Relaxed structures: Pm-3m BaSnO3(100) on F-43m GaAs(100)

2 cells of BaSnO3(100) on 2 of GaAs(100), with [01-1] along [001]; the film is strained by −3.1% and −3.1% in the plane and +2.3% along its normal. The learned potential PET-MAD placed the film on the substrate, for up to three pairs of terminations. DFT then relaxed up to 6 Å on each side of the interface, with the rest of the substrate held and the rest of the film rigid, and the same atoms of each slab alone.

The interface (16 As, 10 Ba, 16 Ga, 30 O and 10 Sn atoms), relaxed in r2SCAN+rVV10:
82
Lattice="3.9949 3.9949 0 -3.9949 3.9949 0 0 0 56" pbc="T T F"
Ga -3.994 3.994 7.091
As -0.006 2.286 7.186
As -0.003 5.702 7.185
Ga 1.994 1.995 8.693
Ga 1.993 5.991 8.692
As -2 3.992 10.141
As 1.999 3.991 10.139
Ga 0 0 11.548
Ga 0 3.995 11.548
As 0 1.998 12.96
As 0 5.992 12.96
Ga -1.998 1.998 14.373
Ga 1.998 1.998 14.373
As -1.998 3.995 15.785
As 1.997 3.995 15.785
Ga 0 0 17.198
Ga 0 3.995 17.198
As 0 1.998 18.61
As 0 5.992 18.61
Ga -1.998 1.998 20.023
Ga 1.998 1.998 20.023
As -1.998 3.995 21.435
As 1.997 3.995 21.435
Ga 0 3.998 22.833
Ga 0 0.003 22.86
As 0 2.022 24.254
As -0.001 5.975 24.253
Ga -1.999 2.001 25.678
Ga 1.998 2.001 25.678
As -2.27 4 27.113
As 2.267 4 27.113
Ga -0.001 3.998 27.701
O -0.002 4.007 29.568
O -2.004 2.015 30.05
O 2.001 2.015 30.05
Sn -2.066 4.013 29.988
Sn 2.062 4.013 29.988
O -0.002 0.023 30.304
Ba -0.002 2.011 32.084
O -1.844 4.014 32.066
O 1.84 4.014 32.066
Ba -0.002 6.018 32.084
O -0.002 0.013 34.095
O -1.991 2.018 34.183
O 1.987 2.018 34.184
Sn -1.988 4.015 34.177
Sn 1.984 4.015 34.177
O -0.002 4.025 34.264
Ba -0.002 2.019 36.279
O -2 4.016 36.279
O 1.995 4.016 36.279
Ba -0.002 6.014 36.279
O -0.002 0.021 38.388
O -2 2.019 38.388
O 1.995 2.019 38.388
Sn -2 4.016 38.388
O -0.002 4.016 38.388
Sn 1.995 4.016 38.388
Ba -0.002 2.019 40.496
O -2 4.016 40.496
O 1.995 4.016 40.496
Ba -0.002 6.014 40.496
O -0.002 0.021 42.605
O -2 2.019 42.605
O 1.995 2.019 42.605
Sn -2 4.016 42.605
O -0.002 4.016 42.605
Sn 1.995 4.016 42.605
Ba -0.004 2.017 44.688
O -2 4.017 44.708
O 1.995 4.017 44.708
Ba -0.004 6.012 44.688
O -0.003 0.02 46.806
O -2 2.017 46.806
O 1.995 2.017 46.806
Sn -2 4.015 46.823
O -0.003 4.015 46.806
Sn 1.995 4.015 46.823
Ba -0.002 2.017 48.824
Ba -0.002 6.012 48.824
O -2.002 4.014 48.9
O 1.993 4.014 48.9

The strained slab of Pm-3m BaSnO3(100) alone (10 Ba, 30 O and 10 Sn atoms), relaxed in r2SCAN+rVV10:
50
Lattice="3.9949 3.9949 0 -3.9949 3.9949 0 0 0 32" pbc="T T F"
O -0.004 0.224 6.525
O -0.005 3.833 6.526
O -1.808 6.023 6.526
O 1.8 6.023 6.528
Sn -2.002 4.026 6.59
Sn 1.993 4.026 6.59
Ba -0.005 2.028 8.609
Ba -0.005 6.023 8.609
O -2.002 4.026 8.651
O 1.993 4.025 8.651
O -1.824 2.029 10.751
O 1.815 2.029 10.752
Sn -2.002 4.026 10.761
Sn 1.993 4.026 10.761
O -0.004 4.204 10.751
O -0.004 7.843 10.752
Ba -0.004 2.029 12.864
O -2.002 4.027 12.864
O 1.993 4.027 12.864
Ba -0.004 6.024 12.864
O -0.004 0.032 14.972
O -2.002 2.029 14.972
O 1.993 2.029 14.972
Sn -2.002 4.027 14.972
O -0.004 4.027 14.972
Sn 1.993 4.027 14.972
Ba -0.004 2.029 17.081
O -2.002 4.027 17.081
O 1.993 4.027 17.081
Ba -0.004 6.024 17.081
O -0.004 0.032 19.189
O -2.002 2.029 19.189
O 1.993 2.029 19.189
Sn -2.002 4.027 19.189
O -0.004 4.027 19.189
Sn 1.993 4.027 19.189
Ba -0.006 2.027 21.273
O -2.002 4.027 21.293
O 1.993 4.027 21.293
Ba -0.006 6.022 21.273
O -0.005 0.03 23.391
O -2.002 2.027 23.391
O 1.993 2.027 23.391
Sn -2.002 4.025 23.408
O -0.005 4.025 23.391
Sn 1.993 4.025 23.408
Ba -0.004 2.027 25.408
Ba -0.004 6.023 25.408
O -2.004 4.025 25.484
O 1.991 4.025 25.484

The interface (16 As, 10 Ba, 16 Ga, 30 O and 10 Sn atoms), relaxed in r2SCAN+rVV10:
82
Lattice="3.9949 3.9949 0 -3.9949 3.9949 0 0 0 56" pbc="T T F"
Ga -3.994 3.994 6.989
As -0.006 2.286 7.084
As -0.003 5.702 7.083
Ga 1.994 1.995 8.591
Ga 1.993 5.991 8.59
As -2 3.992 10.039
As 1.999 3.991 10.037
Ga 0 0 11.446
Ga 0 3.995 11.446
As 0 1.998 12.858
As 0 5.992 12.858
Ga -1.998 1.998 14.271
Ga 1.998 1.998 14.271
As -1.998 3.995 15.683
As 1.997 3.995 15.683
Ga 0 0 17.096
Ga 0 3.995 17.096
As 0 1.998 18.508
As 0 5.992 18.508
Ga -1.998 1.998 19.921
Ga 1.998 1.998 19.921
As -1.998 3.995 21.333
As 1.997 3.995 21.333
Ga 0 3.994 22.748
Ga 0 -0.001 22.753
As 0 2 24.16
As 0 5.989 24.16
Ga -1.997 5.991 25.578
Ga 1.998 5.991 25.578
As -2.234 3.993 27.055
As 2.236 3.993 27.055
Ga 0.001 3.991 27.85
O 0.001 3.989 29.781
Ba -1.996 5.987 29.957
Ba 1.999 5.987 29.968
O 0.002 7.984 30.079
O 0.265 2.019 32.065
O -1.971 3.725 32.092
Sn 0.002 3.989 32.132
O 1.974 4.252 32.091
O -0.262 5.959 32.064
Sn 0.002 7.984 32.066
O 0.002 3.989 34.222
Ba -1.996 5.986 34.222
Ba 2 5.986 34.228
O 0.002 7.983 34.18
O 0.002 1.991 36.312
O -1.996 3.989 36.312
Sn 0.002 3.989 36.312
O 1.999 3.989 36.312
O 0.002 5.986 36.312
Sn 0.002 7.984 36.312
O 0.002 3.989 38.421
Ba -1.995 5.986 38.421
Ba 1.999 5.986 38.421
O 0.002 7.984 38.421
O 0.002 1.991 40.529
O -1.996 3.989 40.529
Sn 0.002 3.989 40.529
O 1.999 3.989 40.529
O 0.002 5.986 40.529
Sn 0.002 7.984 40.529
O 0.002 3.989 42.638
Ba -1.995 5.986 42.638
Ba 1.999 5.986 42.638
O 0.002 7.984 42.638
O 0.004 1.99 44.741
O -1.995 3.989 44.742
Sn 0.002 3.987 44.734
O 2 3.989 44.742
O 0.004 5.985 44.741
Sn 0.002 7.982 44.734
O 0.002 3.987 46.837
O 0.002 7.982 46.837
Ba -1.997 5.984 46.888
Ba 1.998 5.984 46.888
O 0.004 1.989 48.949
Sn 0.001 3.987 48.899
O 0.004 5.984 48.949
Sn 0.001 7.982 48.899
O -1.996 3.986 48.95
O 1.999 3.986 48.95

The strained slab of Pm-3m BaSnO3(100) alone (10 Ba, 30 O and 10 Sn atoms), relaxed in r2SCAN+rVV10:
50
Lattice="3.9949 3.9949 0 -3.9949 3.9949 0 0 0 32" pbc="T T F"
O 0.004 3.987 6.53
O 0.005 7.982 6.53
Ba -1.993 5.985 6.577
Ba 2.002 5.985 6.577
O 0.274 1.99 8.624
O -1.993 3.718 8.625
Sn 0.004 3.987 8.604
O 2.002 4.256 8.624
O -0.264 5.985 8.625
Sn 0.004 7.982 8.604
O 0.005 3.987 10.729
O 0.004 7.982 10.729
Ba -1.993 5.985 10.759
Ba 2.002 5.985 10.759
O 0.004 1.99 12.84
O -1.993 3.988 12.84
Sn 0.004 3.987 12.84
O 2.002 3.987 12.84
O 0.004 5.985 12.84
Sn 0.005 7.982 12.84
O 0.004 3.987 14.948
Ba -1.993 5.985 14.948
Ba 2.002 5.985 14.948
O 0.005 7.982 14.948
O 0.004 1.99 17.057
O -1.993 3.988 17.057
Sn 0.004 3.987 17.057
O 2.002 3.987 17.057
O 0.004 5.985 17.057
Sn 0.005 7.982 17.057
O 0.004 3.987 19.165
Ba -1.993 5.985 19.165
Ba 2.002 5.985 19.165
O 0.005 7.982 19.165
O 0.006 1.989 21.268
O -1.992 3.988 21.269
Sn 0.005 3.986 21.262
O 2.002 3.988 21.269
O 0.006 5.984 21.268
Sn 0.005 7.981 21.262
O 0.004 3.986 23.364
Ba -1.994 5.982 23.416
Ba 2.001 5.982 23.416
O 0.004 7.981 23.364
Sn 0.004 3.986 25.426
Sn 0.004 7.981 25.426
O 0.006 1.988 25.476
O -1.993 3.985 25.478
O 2.002 3.985 25.478
O 0.006 5.983 25.476

The interface (16 As, 10 Ba, 16 Ga, 30 O and 10 Sn atoms), relaxed in r2SCAN+rVV10:
82
Lattice="3.9949 3.9949 0 -3.9949 3.9949 0 0 0 57.6" pbc="T T F"
As 0.002 5.972 7.007
Ga -1.498 5.989 8.792
Ga 1.494 5.989 8.799
As -1.999 3.994 10.118
As 1.998 3.991 10.12
Ga 0 0.022 11.552
Ga -0.001 3.974 11.551
As 0 1.998 12.966
As 0 5.992 12.966
Ga -1.998 1.998 14.379
Ga 1.998 1.998 14.379
As -1.998 3.995 15.791
As 1.997 3.995 15.791
Ga 0 0 17.203
Ga 0 3.995 17.203
As 0 1.998 18.616
As 0 5.992 18.616
Ga -1.998 1.998 20.028
Ga 1.998 1.998 20.028
As -1.998 3.995 21.441
As 1.997 3.995 21.441
Ga 0 0 22.853
Ga 0 3.995 22.853
As 0.016 1.991 24.28
As -0.017 5.998 24.253
Ga 1.981 5.991 25.64
Ga -1.978 5.985 25.717
As -1.991 3.947 27.114
As 1.827 4.026 27.115
Ga -0.12 0.337 28.285
Ga -0.095 3.846 28.742
As 1.021 1.82 29.725
O 0.083 2.031 31.342
Sn -0.24 4.14 31.537
O 1.807 4.287 31.641
Sn 3.761 3.995 31.732
O -2.233 3.827 31.799
O -0.45 6.063 31.882
O -0.203 3.929 33.701
Ba 1.746 2.046 33.782
O 3.732 4.173 33.779
Ba 1.728 6.037 33.767
Sn -0.251 4.034 35.837
O -0.175 6.041 35.797
O -0.35 2.048 35.923
O 1.744 3.951 35.882
O -2.25 4.133 35.853
Sn 3.74 4.053 35.875
Ba 1.739 2.046 37.962
O -0.258 4.044 37.962
O 3.737 4.044 37.962
Ba 1.739 6.041 37.962
O -0.258 2.046 40.07
O -2.256 4.044 40.07
Sn -0.258 4.044 40.07
O 1.739 4.044 40.07
Sn 3.737 4.044 40.07
O -0.258 6.041 40.07
Ba 1.739 2.046 42.179
O -0.258 4.044 42.179
O 3.737 4.044 42.179
Ba 1.739 6.041 42.179
O -0.258 2.046 44.287
O -2.256 4.044 44.287
Sn -0.258 4.044 44.287
O 1.739 4.044 44.287
Sn 3.737 4.044 44.287
O -0.258 6.041 44.287
Ba 1.737 2.044 46.371
O -0.259 4.044 46.391
O 3.736 4.044 46.391
Ba 1.737 6.039 46.371
O -0.258 2.044 48.489
O -2.256 4.042 48.489
Sn -0.259 4.042 48.506
O 1.739 4.042 48.489
Sn 3.736 4.042 48.506
O -0.258 6.039 48.489
Ba 1.74 2.045 50.506
Ba 1.74 6.039 50.506
O -0.261 4.042 50.583
O 3.734 4.042 50.583
